Relaxed structures: Pnma YF3(101) on C2/c LaNbO4(22-1)

1 cell of YF3(101) on 1 of LaNbO4(22-1), with [010] along [1-10]; the film is strained by +3.1% and −1.4% in the plane and −0.5% along its normal. The learned potential PET-MAD placed the film on the substrate, for up to three pairs of terminations. DFT then relaxed up to 6 Å on each side of the interface, with the rest of the substrate held and the rest of the film rigid, and the same atoms of each slab alone.

The interface (72 F, 12 La, 12 Nb, 48 O and 24 Y atoms), relaxed in r2SCAN+rVV10:
168
Lattice="6.8024 0 0 -0.2877 7.8739 0 0 0 53.76" pbc="T T F"
O 1.873 7.774 6.634
O 0.297 2.491 7.547
O 4.849 0.397 7.716
O 4.539 3.755 7.868
Nb 5.467 2.11 8.242
La 2.167 3.86 8.328
Nb 2.239 7.867 8.327
La 5.449 6.08 8.363
O 3.094 6.147 8.725
O 2.919 1.815 9.003
O 0.496 7.464 9.026
O 0.176 4.456 9.626
O 5.694 1.825 10.068
O 5.033 6.434 10.61
O 2.733 4.317 10.657
O 2.504 7.765 10.99
Nb 3.298 6.074 11.235
La 0.306 0.206 11.323
La 3.699 2.14 11.422
Nb 0.369 4.144 11.458
O 1.194 2.456 11.839
O 0.948 5.864 12.04
O 5.445 3.862 12.06
O 5.133 0.619 12.753
O 3.536 5.842 13.052
O 3.213 2.645 13.743
O 0.923 0.578 13.76
O 0.655 4.026 13.984
Nb 1.478 2.327 14.311
La 4.968 4.301 14.413
La 1.587 6.273 14.472
Nb 5.365 0.374 14.575
O 5.901 6.549 14.902
O 3.631 0.056 15.143
O 5.92 2.123 15.126
O 3.02 4.733 15.834
O 1.71 2.082 16.133
O 5.612 4.692 16.84
O 1.099 6.758 16.823
O 5.631 0.266 17.064
Nb 6.166 6.441 17.391
La 3.142 0.541 17.494
La 6.564 2.513 17.552
Nb 3.252 4.487 17.655
O 4.075 2.789 17.982
O 1.517 4.17 18.223
O 3.806 6.236 18.206
O 1.194 0.972 18.914
O 6.399 6.195 19.213
O 3.792 0.956 19.944
O 6.084 2.986 19.922
O 3.519 4.358 20.157
Nb 4.361 2.679 20.529
La 1.032 4.652 20.572
La 4.451 6.629 20.602
Nb 1.393 0.72 20.745
O 1.947 6.904 21.017
O 6.462 0.428 21.333
O 1.965 2.462 21.332
O 5.875 5.083 21.971
O 4.569 2.459 22.365
O 4.007 7.084 22.908
O 1.723 5.061 23.013
O 1.613 0.534 23.173
Nb 2.29 6.795 23.544
La 2.528 2.856 23.707
La 6.046 0.774 23.751
Nb 6 4.779 23.798
O 0.098 3.137 24.211
O 4.282 4.552 24.479
O -0.22 6.373 24.558
F 3.788 1.072 24.668
O 2.655 6.675 25.339
F 1.37 1.211 26.1
F 5.634 1.241 26.195
F 3.228 2.933 26.167
Y 3.437 5.052 26.613
Y 3.451 0.769 26.896
F 1.249 4.442 26.937
F 5.597 4.39 26.987
F 4.72 6.818 27.237
Y 0.102 2.446 27.517
F 2.029 6.809 27.67
Y -0.034 6.068 28.014
F 2.182 2.147 28.336
F 4.759 2.201 28.288
F 0.156 0.426 28.654
F 3.41 4.68 28.84
F 0.04 3.995 29.244
F 3.577 0.263 29.535
F 5.424 6.396 29.801
F 1.132 6.339 29.928
Y 3.491 2.466 30.157
Y 3.318 6.117 30.629
F 1.351 1.872 30.707
F 5.643 1.872 30.683
F 2.149 4.202 31.015
F 4.704 4.229 31.005
Y -0.12 7.863 31.107
Y 0.027 3.602 31.551
F 2.03 7.59 31.865
F 4.575 7.584 31.872
F -0.031 5.824 32.276
F 3.493 2.135 32.416
F 0.109 1.463 32.879
F 3.346 5.649 33.022
F 1.282 3.878 33.432
F 5.541 3.89 33.424
Y 3.287 7.873 33.743
Y 3.422 3.614 34.192
F 5.428 7.245 34.269
F 1.166 7.257 34.263
F 2.24 1.721 34.602
F 4.779 1.733 34.596
Y -0.017 5.363 34.671
Y 0.118 1.106 35.119
F 2.121 5.094 35.433
F 4.666 5.088 35.441
F 0.06 3.328 35.845
F 3.296 7.513 35.984
F -0.088 6.84 36.448
F 3.437 3.153 36.591
F 1.373 1.382 37.001
F 5.632 1.394 36.992
Y 3.378 5.377 37.311
Y 3.513 1.117 37.761
F 5.519 4.749 37.837
F 1.257 4.761 37.831
Y 0.074 2.867 38.24
F 2.043 7.099 38.17
F 4.583 7.111 38.165
Y -0.079 6.484 38.688
F 2.212 2.598 39.002
F 4.757 2.591 39.01
F 0.151 0.832 39.413
F 3.388 5.017 39.553
F 0.004 4.344 40.016
F 3.528 0.657 40.16
F 1.177 6.759 40.57
F 5.436 6.772 40.561
Y 3.47 2.881 40.88
Y 3.317 6.495 41.33
F 1.348 2.265 41.4
F 5.61 2.253 41.406
F 2.144 4.601 41.74
F 4.661 4.614 41.743
Y 0.168 0.363 41.794
Y 0.008 4.037 42.288
F 2.321 0.137 42.539
F 4.843 0.115 42.56
F -0.044 6.237 42.921
F 3.487 2.511 43.218
F 0.104 1.777 43.607
F 3.329 6.072 43.752
F 1.273 4.264 44.146
F 5.534 4.283 44.15
Y 3.562 0.473 44.375
Y 3.408 4.12 44.981
F 1.259 7.585 44.983
F 5.285 7.557 45.027
F 4.749 2.047 45.543
F 2.279 2.087 45.547
Y -0.012 5.645 45.636
Y 0.117 1.422 45.787
F 4.754 5.176 46.346
F 2.072 5.297 46.282
F 0.085 3.471 46.512
F -0.082 7.535 47.097

The strained slab of Pnma YF3(101) alone (72 F and 24 Y atoms), relaxed in r2SCAN+rVV10:
96
Lattice="6.8024 0 0 -0.2877 7.8739 0 0 0 35.84" pbc="T T F"
F 3.292 6.874 7.08
F 3.426 3.027 7.671
F 5.55 1.327 7.804
F 1.436 1.206 7.87
Y 3.384 5.09 8.35
Y 3.517 0.86 8.509
F 1.228 4.407 8.604
F 5.555 4.446 8.614
F 4.74 6.815 9.12
Y 0.096 2.378 9.167
F 1.948 6.79 9.166
Y -0.061 6.022 9.775
F 2.231 2.229 10.007
F 4.775 2.21 10.003
F 0.175 0.425 10.394
F 3.396 4.749 10.521
F 0.022 3.98 10.927
F 3.551 0.248 11.227
F 1.179 6.351 11.61
F 5.463 6.373 11.588
Y 3.494 2.443 11.86
F 1.358 1.882 12.407
F 5.648 1.87 12.404
Y 3.335 6.122 12.353
F 2.152 4.207 12.709
F 4.699 4.215 12.701
Y 0.183 0.002 12.814
Y 0.033 3.61 13.261
F 2.036 7.598 13.575
F 4.581 7.592 13.583
F -0.025 5.832 13.987
F 3.499 2.143 14.127
F 0.116 1.47 14.59
F 3.352 5.657 14.733
F 1.289 3.886 15.143
F 5.548 3.898 15.135
Y 3.581 0.007 15.454
Y 3.428 3.621 15.903
F 1.172 7.265 15.974
F 5.434 7.253 15.979
F 2.246 1.729 16.312
F 4.786 1.741 16.307
Y -0.01 5.371 16.382
Y 0.124 1.114 16.83
F 2.127 5.102 17.144
F 4.673 5.095 17.152
F 0.066 3.336 17.555
F 3.303 7.521 17.695
F -0.081 6.848 18.158
F 3.443 3.161 18.302
F 1.38 1.39 18.712
F 5.639 1.402 18.703
Y 3.385 5.385 19.022
Y 3.52 1.125 19.472
F 1.264 4.769 19.542
F 5.525 4.757 19.548
F 2.05 7.107 19.881
F 4.589 7.119 19.876
Y 0.081 2.875 19.951
Y -0.072 6.492 20.399
F 2.219 2.606 20.713
F 4.764 2.599 20.72
F 0.158 0.84 21.124
F 3.394 5.025 21.264
F 0.01 4.352 21.727
F 3.535 0.665 21.871
F 1.183 6.767 22.281
F 5.442 6.78 22.272
Y 3.476 2.889 22.591
Y 3.323 6.503 23.04
F 1.355 2.273 23.111
F 5.617 2.261 23.117
Y 0.175 0.371 23.504
F 2.151 4.609 23.451
F 4.667 4.622 23.454
Y 0.015 4.045 23.999
F 2.328 0.145 24.249
F 4.85 0.123 24.271
F -0.037 6.244 24.632
F 3.493 2.519 24.929
F 0.111 1.785 25.318
F 3.335 6.08 25.463
F 1.279 4.272 25.856
F 5.541 4.291 25.861
Y 3.569 0.481 26.086
Y 3.414 4.128 26.692
F 1.266 7.593 26.694
F 5.292 7.564 26.738
F 2.285 2.095 27.258
F 4.756 2.055 27.254
Y -0.006 5.653 27.347
Y 0.124 1.43 27.497
F 2.079 5.305 27.992
F 4.761 5.184 28.057
F 0.092 3.479 28.223
F -0.075 7.542 28.808
